Relaxed structures from a DFT study of RuO(chd) adsorbed on Ru(10-11)

They can include metastable forms and reference structures, such as a clean host or a free molecule. Learned potentials proposed many of the starting structures, and made any amorphous part.

A slab (C6H8ORu57), relaxed in rev-vdW-DF2 with the first 28 atoms held:
72
Lattice="9.7555 0 0 -4.8777 9.4871 0 0 0 25" pbc="T T F"
Ru 3.493 0 6
Ru 8.371 1.355 6
Ru 3.493 2.711 6
Ru -1.385 4.066 6
Ru 3.493 5.421 6
Ru -1.385 6.777 6
Ru 3.493 8.132 6
Ru 0.866 0 6.343
Ru 5.743 1.355 6.343
Ru 0.866 2.711 6.343
Ru 5.744 4.066 6.343
Ru 0.866 5.421 6.343
Ru 5.744 6.777 6.343
Ru 0.866 8.132 6.343
Ru 7.241 0 8.058
Ru 2.363 1.355 8.058
Ru 7.241 2.711 8.058
Ru 2.363 4.066 8.058
Ru -2.515 5.421 8.058
Ru 2.363 6.777 8.058
Ru -2.515 8.132 8.058
Ru 4.614 0 8.401
Ru -0.264 1.355 8.401
Ru 4.614 2.711 8.401
Ru -0.264 4.066 8.401
Ru 4.614 5.421 8.401
Ru -0.264 6.777 8.401
Ru 4.614 8.132 8.401
Ru 6.084 1.37 10.148
Ru 1.228 2.701 10.129
Ru 6.093 6.784 10.139
Ru 1.241 8.14 10.126
Ru -3.664 9.486 10.146
Ru 6.104 4.078 10.151
Ru 1.23 5.438 10.154
Ru 8.341 0.011 10.481
Ru 3.466 1.365 10.499
Ru -1.396 2.728 10.484
Ru 3.462 4.072 10.488
Ru -1.408 5.427 10.502
Ru 3.481 6.786 10.48
Ru -1.41 8.125 10.492
Ru 5.019 0.006 12.133
Ru 0.112 1.331 12.133
Ru 5.009 2.728 12.148
Ru 4.996 5.422 12.134
Ru 5.013 8.134 12.129
Ru 0.145 4.046 12.168
Ru 0.135 6.858 12.155
Ru 2.334 0.008 12.418
Ru 7.214 1.365 12.42
Ru 2.36 2.656 12.427
Ru 2.355 8.163 12.426
Ru 7.215 4.03 12.472
Ru 2.353 5.409 12.504
Ru -2.492 6.79 12.545
O 1.062 4.561 13.878
Ru -0.777 5.41 14.12
H -3.389 6.969 14.42
C -2.369 6.813 14.882
H -1.868 8.928 14.859
H 0.348 8.255 15.146
C -1.782 8.054 15.535
C -2.278 5.571 15.618
H 6.667 4.841 15.652
C -0.316 7.81 15.908
C -0.022 6.334 16.013
C -1.025 5.363 16.282
H 1.011 6.061 16.25
H -2.385 8.291 16.43
H -0.802 4.414 16.773
H -0.062 8.306 16.865

A slab (C6H8ORu57), relaxed in rev-vdW-DF2 with the first 28 atoms held:
72
Lattice="9.7555 0 0 -4.8777 9.4871 0 0 0 25" pbc="T T F"
Ru 3.493 0 6
Ru 8.371 1.355 6
Ru 3.493 2.711 6
Ru -1.385 4.066 6
Ru 3.493 5.421 6
Ru -1.385 6.777 6
Ru 3.493 8.132 6
Ru 0.866 0 6.343
Ru 5.743 1.355 6.343
Ru 0.866 2.711 6.343
Ru 5.744 4.066 6.343
Ru 0.866 5.421 6.343
Ru 5.744 6.777 6.343
Ru 0.866 8.132 6.343
Ru 7.241 0 8.058
Ru 2.363 1.355 8.058
Ru 7.241 2.711 8.058
Ru 2.363 4.066 8.058
Ru -2.515 5.421 8.058
Ru 2.363 6.777 8.058
Ru -2.515 8.132 8.058
Ru 4.614 0 8.401
Ru -0.264 1.355 8.401
Ru 4.614 2.711 8.401
Ru -0.264 4.066 8.401
Ru 4.614 5.421 8.401
Ru -0.264 6.777 8.401
Ru 4.614 8.132 8.401
Ru 1.233 2.718 10.121
Ru 6.094 4.065 10.148
Ru 6.113 6.781 10.123
Ru 1.224 0.005 10.158
Ru 6.11 1.368 10.151
Ru 1.22 5.436 10.15
Ru 1.234 8.131 10.15
Ru 8.353 0.004 10.48
Ru 3.497 1.346 10.494
Ru -1.384 2.721 10.473
Ru 3.467 4.082 10.485
Ru -1.411 5.415 10.484
Ru 3.496 6.771 10.471
Ru -1.38 8.152 10.495
Ru 4.957 2.754 12.141
Ru 0.144 4.066 12.135
Ru 5.024 5.435 12.138
Ru 0.083 6.74 12.136
Ru 5.03 0.006 12.193
Ru 0.117 1.367 12.19
Ru 4.995 8.128 12.181
Ru 2.369 0.006 12.423
Ru 2.327 2.706 12.416
Ru 7.216 4.049 12.415
Ru 2.342 5.447 12.421
Ru -2.544 6.79 12.418
Ru 7.221 1.435 12.514
Ru 2.346 8.061 12.51
O 6.486 0.001 13.804
Ru 8.654 0.008 14.064
H -3.657 8.232 15.285
H 1.168 1.291 15.35
C 0.289 0.705 15.627
H 3.922 7.032 15.571
C 5.196 8.765 15.59
H -1.06 2.38 15.703
C 3.955 8.104 15.788
C 8.777 1.301 15.862
H 1.936 8.231 16.483
H 6.769 1.056 16.556
C 7.773 0.684 16.81
C 2.924 8.625 16.765
H 7.985 1.046 17.833
H 3.145 8.211 17.766

A slab (C6H8ORu57), relaxed in rev-vdW-DF2 with the first 28 atoms held:
72
Lattice="9.7555 0 0 -4.8777 9.4871 0 0 0 25" pbc="T T F"
Ru 3.493 0 6
Ru 8.371 1.355 6
Ru 3.493 2.711 6
Ru -1.385 4.066 6
Ru 3.493 5.421 6
Ru -1.385 6.777 6
Ru 3.493 8.132 6
Ru 0.866 0 6.343
Ru 5.743 1.355 6.343
Ru 0.866 2.711 6.343
Ru 5.744 4.066 6.343
Ru 0.866 5.421 6.343
Ru 5.744 6.777 6.343
Ru 0.866 8.132 6.343
Ru 7.241 0 8.058
Ru 2.363 1.355 8.058
Ru 7.241 2.711 8.058
Ru 2.363 4.066 8.058
Ru -2.515 5.421 8.058
Ru 2.363 6.777 8.058
Ru -2.515 8.132 8.058
Ru 4.614 0 8.401
Ru -0.264 1.355 8.401
Ru 4.614 2.711 8.401
Ru -0.264 4.066 8.401
Ru 4.614 5.421 8.401
Ru -0.264 6.777 8.401
Ru 4.614 8.132 8.401
Ru 1.209 0.004 10.142
Ru 6.088 1.365 10.142
Ru 1.223 2.723 10.141
Ru 6.113 4.072 10.148
Ru 1.236 5.424 10.144
Ru 6.112 6.787 10.148
Ru 1.221 8.135 10.142
Ru 8.348 0.013 10.483
Ru 3.469 1.356 10.482
Ru -1.394 2.73 10.489
Ru 3.474 4.065 10.477
Ru -1.399 5.429 10.516
Ru 3.471 6.785 10.476
Ru -1.397 8.122 10.495
Ru 5.002 0 12.144
Ru 0.125 1.37 12.143
Ru 4.995 2.709 12.139
Ru 5.014 5.425 12.131
Ru 4.989 8.145 12.137
Ru 0.151 4.076 12.242
Ru 0.161 6.781 12.236
Ru 2.322 0.017 12.411
Ru 7.203 1.352 12.414
Ru 2.367 2.666 12.423
Ru 2.369 8.193 12.424
Ru 7.192 3.972 12.468
Ru 2.454 5.424 12.45
Ru -2.563 6.874 12.479
O 0.82 5.443 13.714
Ru -1.223 5.432 14.07
H 5.117 5.79 14.805
H 5.644 3.557 15.063
H -2.91 7.568 15.151
C -2.699 6.515 15.372
H 8.017 2.912 15.462
C 7.694 3.951 15.579
C 5.838 5.655 15.636
C 6.211 4.172 15.782
C -1.47 6.247 16.055
C -1.128 4.859 16.152
H -0.772 7.03 16.358
H -0.137 4.549 16.493
H 5.329 6.031 16.543
H 5.943 3.798 16.788

A slab (C6H8ORu57), relaxed in rev-vdW-DF2 with the first 28 atoms held:
72
Lattice="9.7555 0 0 -4.8777 9.4871 0 0 0 25" pbc="T T F"
Ru 3.493 0 6
Ru 8.371 1.355 6
Ru 3.493 2.711 6
Ru -1.385 4.066 6
Ru 3.493 5.421 6
Ru -1.385 6.777 6
Ru 3.493 8.132 6
Ru 0.866 0 6.343
Ru 5.743 1.355 6.343
Ru 0.866 2.711 6.343
Ru 5.744 4.066 6.343
Ru 0.866 5.421 6.343
Ru 5.744 6.777 6.343
Ru 0.866 8.132 6.343
Ru 7.241 0 8.058
Ru 2.363 1.355 8.058
Ru 7.241 2.711 8.058
Ru 2.363 4.066 8.058
Ru -2.515 5.421 8.058
Ru 2.363 6.777 8.058
Ru -2.515 8.132 8.058
Ru 4.614 0 8.401
Ru -0.264 1.355 8.401
Ru 4.614 2.711 8.401
Ru -0.264 4.066 8.401
Ru 4.614 5.421 8.401
Ru -0.264 6.777 8.401
Ru 4.614 8.132 8.401
Ru 1.218 0.016 10.143
Ru 6.12 1.359 10.129
Ru 1.214 2.718 10.136
Ru 6.108 4.06 10.149
Ru 6.105 6.8 10.129
Ru 1.204 8.133 10.147
Ru 1.225 5.421 10.151
Ru 8.345 0.002 10.482
Ru 3.469 1.373 10.493
Ru 8.361 2.71 10.478
Ru 3.47 4.071 10.503
Ru -1.415 5.424 10.486
Ru 3.48 6.769 10.483
Ru -1.413 8.133 10.504
Ru 5.021 0.005 12.133
Ru 0.143 1.366 12.132
Ru 0.116 4.073 12.134
Ru 0.135 6.767 12.148
Ru 4.987 8.168 12.132
Ru 5.014 2.64 12.155
Ru 5.021 5.457 12.161
Ru 2.338 0.002 12.418
Ru 7.239 1.34 12.431
Ru -2.518 6.842 12.431
Ru 2.336 8.134 12.416
Ru 7.228 4.098 12.495
Ru 2.338 5.473 12.472
Ru 2.383 2.716 12.552
O 5.953 4.964 13.873
Ru 4.125 4.089 14.118
H 1.511 2.539 14.427
H 3.034 0.578 14.859
C 2.535 2.692 14.886
H 5.25 1.238 15.158
C 3.119 1.449 15.537
C 2.629 3.934 15.621
H 1.819 4.665 15.657
C 4.585 1.692 15.914
C 4.885 3.168 16.008
H 5.919 3.439 16.241
C 3.884 4.142 16.28
H 2.514 1.21 16.432
H 4.111 5.091 16.769
H 4.834 1.204 16.876

A slab (C6H8ORu57), relaxed in rev-vdW-DF2 with the first 28 atoms held:
72
Lattice="9.7555 0 0 -4.8777 9.4871 0 0 0 25" pbc="T T F"
Ru 3.493 0 6
Ru 8.371 1.355 6
Ru 3.493 2.711 6
Ru -1.385 4.066 6
Ru 3.493 5.421 6
Ru -1.385 6.777 6
Ru 3.493 8.132 6
Ru 0.866 0 6.343
Ru 5.743 1.355 6.343
Ru 0.866 2.711 6.343
Ru 5.744 4.066 6.343
Ru 0.866 5.421 6.343
Ru 5.744 6.777 6.343
Ru 0.866 8.132 6.343
Ru 7.241 0 8.058
Ru 2.363 1.355 8.058
Ru 7.241 2.711 8.058
Ru 2.363 4.066 8.058
Ru -2.515 5.421 8.058
Ru 2.363 6.777 8.058
Ru -2.515 8.132 8.058
Ru 4.614 0 8.401
Ru -0.264 1.355 8.401
Ru 4.614 2.711 8.401
Ru -0.264 4.066 8.401
Ru 4.614 5.421 8.401
Ru -0.264 6.777 8.401
Ru 4.614 8.132 8.401
Ru 1.231 0.002 10.123
Ru 6.107 1.372 10.145
Ru 1.228 2.715 10.146
Ru 6.107 4.065 10.133
Ru 1.222 5.416 10.148
Ru 6.098 6.775 10.145
Ru 1.214 8.141 10.157
Ru 8.355 0.019 10.489
Ru 3.474 1.362 10.478
Ru 8.352 2.72 10.51
Ru 3.472 4.07 10.479
Ru -1.409 5.427 10.493
Ru 3.467 6.787 10.481
Ru -1.406 8.133 10.484
Ru 5.001 0.012 12.133
Ru 5.021 2.717 12.133
Ru 5.013 5.42 12.137
Ru 0.151 6.81 12.131
Ru 5.008 8.135 12.128
Ru 0.158 1.333 12.181
Ru 0.132 4.095 12.291
Ru 2.341 0.013 12.413
Ru 2.373 2.723 12.433
Ru 2.362 5.443 12.43
Ru -2.555 6.826 12.418
Ru 2.349 8.137 12.422
Ru 7.212 1.282 12.486
Ru 7.209 4.136 12.548
O -1.058 4.552 13.842
Ru -1.081 2.554 14.087
H 3.118 8.682 14.951
H -4.366 9.078 14.966
H 6.419 1.106 15.271
H 1.425 1.864 15.444
C 7.49 1.223 15.464
C 0.364 1.639 15.587
C 3.374 9.43 15.729
C 0.016 0.178 15.759
C 7.896 2.435 16.106
C -0.445 2.65 16.169
H 7.192 3.214 16.405
H -0.044 3.617 16.478
H 3.021 9.005 16.687
H -4.432 9.313 16.716

A slab (C6H8ORu57), relaxed in rev-vdW-DF2 with the first 28 atoms held:
72
Lattice="9.7555 0 0 -4.8777 9.4871 0 0 0 25" pbc="T T F"
Ru 3.493 0 6
Ru 8.371 1.355 6
Ru 3.493 2.711 6
Ru -1.385 4.066 6
Ru 3.493 5.421 6
Ru -1.385 6.777 6
Ru 3.493 8.132 6
Ru 0.866 0 6.343
Ru 5.743 1.355 6.343
Ru 0.866 2.711 6.343
Ru 5.744 4.066 6.343
Ru 0.866 5.421 6.343
Ru 5.744 6.777 6.343
Ru 0.866 8.132 6.343
Ru 7.241 0 8.058
Ru 2.363 1.355 8.058
Ru 7.241 2.711 8.058
Ru 2.363 4.066 8.058
Ru -2.515 5.421 8.058
Ru 2.363 6.777 8.058
Ru -2.515 8.132 8.058
Ru 4.614 0 8.401
Ru -0.264 1.355 8.401
Ru 4.614 2.711 8.401
Ru -0.264 4.066 8.401
Ru 4.614 5.421 8.401
Ru -0.264 6.777 8.401
Ru 4.614 8.132 8.401
Ru 1.242 0.009 10.127
Ru 6.096 1.352 10.146
Ru 6.115 4.064 10.126
Ru 6.094 6.786 10.109
Ru 1.215 2.727 10.151
Ru 1.245 5.432 10.177
Ru 1.245 8.135 10.168
Ru 8.369 0.008 10.481
Ru 3.461 1.373 10.491
Ru 8.343 2.712 10.486
Ru 3.485 4.068 10.477
Ru -1.417 5.442 10.486
Ru 3.499 6.785 10.499
Ru -1.405 8.14 10.466
Ru 5.009 0.02 12.126
Ru 0.148 1.348 12.134
Ru 5.014 2.721 12.123
Ru 0.152 4.065 12.128
Ru 0.089 6.786 12.132
Ru 4.984 5.334 12.174
Ru 5.02 8.189 12.189
Ru 2.378 0.023 12.431
Ru 7.213 1.352 12.42
Ru 2.336 2.73 12.426
Ru 7.257 4.047 12.433
Ru -2.515 6.713 12.524
Ru 2.311 8.202 12.546
Ru 2.323 5.405 12.572
Ru 4.198 6.849 14.029
O 2.263 6.843 14.054
H -2.02 4.7 14.503
C -2.543 5.688 14.454
C -1.691 6.859 14.506
H -2.494 8.911 14.46
H -0.609 6.66 14.587
C 5.863 5.701 15.043
H 5.42 4.721 15.238
C -2.166 8.127 15.204
H -1.321 8.599 15.729
C 5.424 6.849 15.768
C -3.343 7.922 16.167
H -3.854 8.882 16.34
H 4.637 6.672 16.518
H -2.931 7.611 17.148
